Relaxed point defects in TiNbMg2Hf4N8 (I4/mmm)

Each is one defect in a periodic cell, named by the atoms that it adds and removes. Nearby atoms may have rearranged, and its site needn't be the most stable one. Unless it was free, the lattice is the bulk crystal's, which may come from another functional.

One interstitial H atom (HHf16Mg8N32Nb4Ti4, net moment 0.1 μB), relaxed in r2SCAN with the lattice free:
65
Lattice="6.2851 6.2899 0.0058 -6.277 0 8.8529 25.1242 0 -17.6941" pbc="T T T"
N 23.552 1.584 -13.272
Mg 25.116 3.14 -13.262
N 15.71 0.002 -11.052
N 18.854 0.002 -11.055
N 21.993 3.155 -11.115
Hf 17.277 1.576 -11.048
Hf 20.421 1.586 -11.044
N 18.845 3.152 -11.048
Hf 20.42 4.723 -11.047
Hf 23.562 4.717 -11.042
Nb 21.997 3.149 -8.864
Mg 15.702 0.002 -8.846
Ti 18.841 0.002 -8.838
N 14.115 1.56 -8.836
N 17.305 1.551 -8.849
N 20.392 1.553 -8.838
Mg 18.851 3.153 -8.842
N 20.4 4.733 -8.83
N 12.464 0.002 -6.815
N 15.762 0.002 -6.676
Hf 14.119 1.556 -6.61
Hf 17.283 1.571 -6.645
N 15.698 3.128 -6.574
N 18.848 3.154 -6.636
Hf 17.266 4.715 -6.63
Hf 20.405 4.737 -6.604
H 14.041 0.002 -5.476
Nb 12.605 0.002 -4.503
Nb 6.307 0.002 -4.39
Mg 9.438 0.002 -4.421
N 7.873 1.575 -4.425
N 10.991 1.57 -4.424
N 14.175 1.718 -4.36
Ti 9.386 3.131 -4.397
Mg 12.554 3.153 -4.415
Ti 15.671 3.162 -4.391
N 14.158 4.718 -4.419
N 17.276 4.723 -4.418
N 9.431 3.138 -2.268
N 6.28 0.002 -2.158
Hf 7.858 1.57 -2.2
N 6.283 3.142 -2.201
Hf 7.859 4.707 -2.197
Hf 10.997 4.713 -2.209
Mg 3.137 0.002 -0.005
Ti 6.265 0.002 -0.02
N 4.715 1.564 -0.005
Mg 6.289 3.14 0.005
Nb 9.435 3.144 -0.017
N 7.83 4.741 0.009
N 11 4.729 0.001
N 0.005 0.002 2.191
N 3.139 0.002 2.205
Hf 1.571 1.572 2.198
Hf 4.704 1.578 2.217
N 6.286 3.139 2.211
Hf 4.721 4.722 2.202
Hf 7.857 4.721 2.204
N 3.136 3.165 2.273
Mg -3.107 0.002 4.439
N 4.713 4.709 4.428
N 1.613 4.575 4.487
N -3.137 0.002 6.635
Hf -1.565 1.58 6.638
N -1.534 4.742 8.851
